Relaxed crystal structures

CuScSnS3 (Cmc21), relaxed in r2SCAN+rVV10:
{"group": "Cmc2_1", "cell": {"a": 3.786, "b": 12.918, "c": 9.77}, "sites": [["Cu", "4a", 0, 0.0393, 0], ["Sc", "4a", 0, 0.4983, 0.2562], ["Sn", "4a", 0, 0.2319, 0.439], ["S", "4a", 0, 0.1274, 0.2047], ["S", "4a", 0, 0.1401, 0.8099], ["S", "4a", 0, 0.4338, 0.0056]]}

CsCuTe4 (P213), relaxed in r2SCAN+rVV10:
{"group": "P2_13", "cell": {"a": 9.994}, "sites": [["Cs", "4a", 0.32, 0.32, 0.32], ["Cu", "4a", 0.1064, 0.1064, 0.1064], ["Te", "4a", 0.6838, 0.6838, 0.6838], ["Te", "12b", 0.0556, 0.5997, 0.2033]]}

CsCuTe4 (P212121), relaxed in r2SCAN+rVV10:
{"group": "P2_12_12_1", "cell": {"a": 6.024, "b": 9.495, "c": 14.623}, "sites": [["Cs", "4a", 0.182, 0.0447, 0.329], ["Cu", "4a", 0.0221, 0.1357, 0.0638], ["Te", "4a", 0.1031, 0.6015, 0.9428], ["Te", "4a", 0.1413, 0.875, 0.0903], ["Te", "4a", 0.158, 0.6921, 0.594], ["Te", "4a", 0.1695, 0.3629, 0.8282]]}

TlCuSiTe3 (P2221), relaxed in r2SCAN+rVV10:
{"group": "P222_1", "cell": {"a": 5.845, "b": 10.021, "c": 5.888}, "sites": [["Tl", "2b", 0.2364, 0.5, 0], ["Si", "2c", 0, 0.1493, 0.25], ["Cu", "2d", 0.5, 0.84, 0.25], ["Te", "2a", 0.263, 0, 0], ["Te", "4e", 0.2428, 0.2981, 0.485]]}

CuHgSbSe3 (P213), relaxed in r2SCAN+rVV10:
{"group": "P2_13", "cell": {"a": 8.746}, "sites": [["Hg", "4a", 0.9648, 0.9648, 0.9648], ["Cu", "4a", 0.2011, 0.2011, 0.2011], ["Sb", "4a", 0.6307, 0.6307, 0.6307], ["Se", "12b", 0.9831, 0.2235, 0.3658]]}

CuCdSbSe3 (P213), relaxed in r2SCAN+rVV10:
{"group": "P2_13", "cell": {"a": 8.746}, "sites": [["Cd", "4a", 0.9601, 0.9601, 0.9601], ["Cu", "4a", 0.2026, 0.2026, 0.2026], ["Sb", "4a", 0.6287, 0.6287, 0.6287], ["Se", "12b", 0.9831, 0.2262, 0.3654]]}

CsCuTe3Se (P212121), relaxed in r2SCAN+rVV10:
{"group": "P2_12_12_1", "cell": {"a": 5.931, "b": 9.288, "c": 14.475}, "sites": [["Cs", "4a", 0.1706, 0.0533, 0.3284], ["Cu", "4a", 0.0225, 0.1317, 0.0662], ["Te", "4a", 0.0698, 0.6012, 0.934], ["Se", "4a", 0.142, 0.887, 0.0947], ["Te", "4a", 0.1623, 0.6834, 0.5934], ["Te", "4a", 0.1641, 0.3599, 0.8263]]}

CsCuPo3Se (P212121), relaxed in r2SCAN+rVV10:
{"group": "P2_12_12_1", "cell": {"a": 6.079, "b": 9.24, "c": 14.709}, "sites": [["Cs", "4a", 0.1733, 0.0494, 0.3246], ["Cu", "4a", 0.0252, 0.1156, 0.0658], ["Po", "4a", 0.1007, 0.6051, 0.9418], ["Se", "4a", 0.1537, 0.8735, 0.0889], ["Po", "4a", 0.1742, 0.676, 0.5938], ["Po", "4a", 0.1688, 0.3576, 0.8162]]}

CsCuPoTe2Se (P212121), relaxed in r2SCAN+rVV10:
{"group": "P2_12_12_1", "cell": {"a": 5.924, "b": 9.1, "c": 14.966}, "sites": [["Cs", "4a", 0.1674, 0.0449, 0.3164], ["Cu", "4a", 0.0153, 0.1258, 0.062], ["Po", "4a", 0.0883, 0.6131, 0.9469], ["Se", "4a", 0.1333, 0.8736, 0.0866], ["Te", "4a", 0.1693, 0.6841, 0.5919], ["Te", "4a", 0.1608, 0.3615, 0.8296]]}

CuHgSbSe3 (Cc), relaxed in r2SCAN+rVV10:
{"group": "Cc", "cell": {"a": 6.975, "b": 11.893, "c": 7.804, "beta": 115.66}, "sites": [["Cu", "4a", 0.07, 0.5101, 0.12], ["Hg", "4a", 0.0627, 0.8294, 0.0813], ["Sb", "4a", 0.0575, 0.1601, 0.0828], ["Se", "4a", 0.6569, 0.1091, 0.894], ["Se", "4a", 0.6882, 0.492, -0.0593], ["Se", "4a", 0.6075, 0.811, 0.8457]]}

CuCdSbSe3 (Cc), relaxed in r2SCAN+rVV10:
{"group": "Cc", "cell": {"a": 7.008, "b": 11.757, "c": 7.908, "beta": 114.61}, "sites": [["Cu", "4a", 0.07, 0.5061, 0.12], ["Cd", "4a", 0.0357, 0.8042, 0.0206], ["Sb", "4a", 0.0693, 0.1537, 0.0703], ["Se", "4a", 0.6699, 0.1057, 0.9006], ["Se", "4a", 0.6986, 0.4842, -0.0627], ["Se", "4a", 0.6169, 0.8045, 0.835]]}

CsCuPoTe3 (P212121), relaxed in r2SCAN+rVV10:
{"group": "P2_12_12_1", "cell": {"a": 6.114, "b": 9.607, "c": 14.372}, "sites": [["Cs", "4a", 0.1809, 0.0505, 0.3406], ["Cu", "4a", 0.0352, 0.1384, 0.066], ["Te", "4a", 0.1029, 0.5925, 0.9314], ["Te", "4a", 0.1511, 0.8825, 0.1], ["Te", "4a", 0.1564, 0.6847, 0.5929], ["Po", "4a", 0.1743, 0.3509, 0.8157]]}

FrCuTe3Se (P212121), relaxed in r2SCAN+rVV10:
{"group": "P2_12_12_1", "cell": {"a": 5.942, "b": 9.35, "c": 14.868}, "sites": [["Fr", "4a", 0.1698, 0.054, 0.325], ["Cu", "4a", 0.0235, 0.1315, 0.0634], ["Te", "4a", 0.0675, 0.6025, 0.9372], ["Se", "4a", 0.1412, 0.8883, 0.0911], ["Te", "4a", 0.1614, 0.6861, 0.5914], ["Te", "4a", 0.1654, 0.3627, 0.8326]]}

Cs2Cu2Te7Se (P21), relaxed in r2SCAN+rVV10:
{"group": "P2_1", "cell": {"a": 5.988, "b": 9.416, "c": 14.487, "beta": 89.44}, "sites": [["Cs", "2a", 0.1714, 0.049, 0.0755], ["Cs", "2a", 0.6833, 0.4502, 0.4164], ["Cu", "2a", 0.0262, 0.1277, 0.8158], ["Cu", "2a", 0.5229, 0.3602, 0.6852], ["Se", "2a", 0.1487, 0.8857, 0.8414], ["Te", "2a", 0.6421, 0.6219, 0.6562], ["Te", "2a", 0.0997, 0.5968, 0.6913], ["Te", "2a", 0.5769, 0.8972, 0.816], ["Te", "2a", 0.1581, 0.685, 0.3428], ["Te", "2a", 0.6592, 0.8092, 0.1548], ["Te", "2a", 0.1693, 0.3594, 0.5778], ["Te", "2a", 0.6676, 0.138, 0.9247]]}

Cs4Cu3AuTe14Se2 (P1), relaxed in r2SCAN+rVV10:
{"group": "P1", "cell": {"a": 6.037, "b": 9.473, "c": 14.411, "alpha": 90.38, "beta": 89.37, "gamma": 90.63}, "sites": [["Cs", "1a", 0.1714, 0.049, 0.0755], ["Cs", "1a", 0.8235, 0.5612, 0.9169], ["Cs", "1a", 0.6725, 0.459, 0.4125], ["Cs", "1a", 0.3202, 0.9566, 0.5807], ["Cu", "1a", 0.0289, 0.132, 0.8173], ["Cu", "1a", 0.9695, 0.6343, 0.1799], ["Au", "1a", 0.536, 0.3737, 0.6884], ["Cu", "1a", 0.4747, 0.8656, 0.3129], ["Se", "1a", 0.1515, 0.8926, 0.8398], ["Se", "1a", 0.845, 0.3938, 0.1522], ["Te", "1a", 0.6666, 0.6438, 0.6494], ["Te", "1a", 0.3588, 0.1259, 0.341], ["Te", "1a", 0.1147, 0.5975, 0.683], ["Te", "1a", 0.9035, 0.1038, 0.3076], ["Te", "1a", 0.5765, 0.9108, 0.8153], ["Te", "1a", 0.4221, 0.4016, 0.1788], ["Te", "1a", 0.1515, 0.693, 0.3399], ["Te", "1a", 0.8519, 0.1818, 0.657], ["Te", "1a", 0.6558, 0.8125, 0.1522], ["Te", "1a", 0.3337, 0.3142, 0.8549], ["Te", "1a", 0.1564, 0.3593, 0.5688], ["Te", "1a", 0.8289, 0.8671, 0.4199], ["Te", "1a", 0.6683, 0.1465, 0.9279], ["Te", "1a", 0.3292, 0.6412, 0.0721]]}
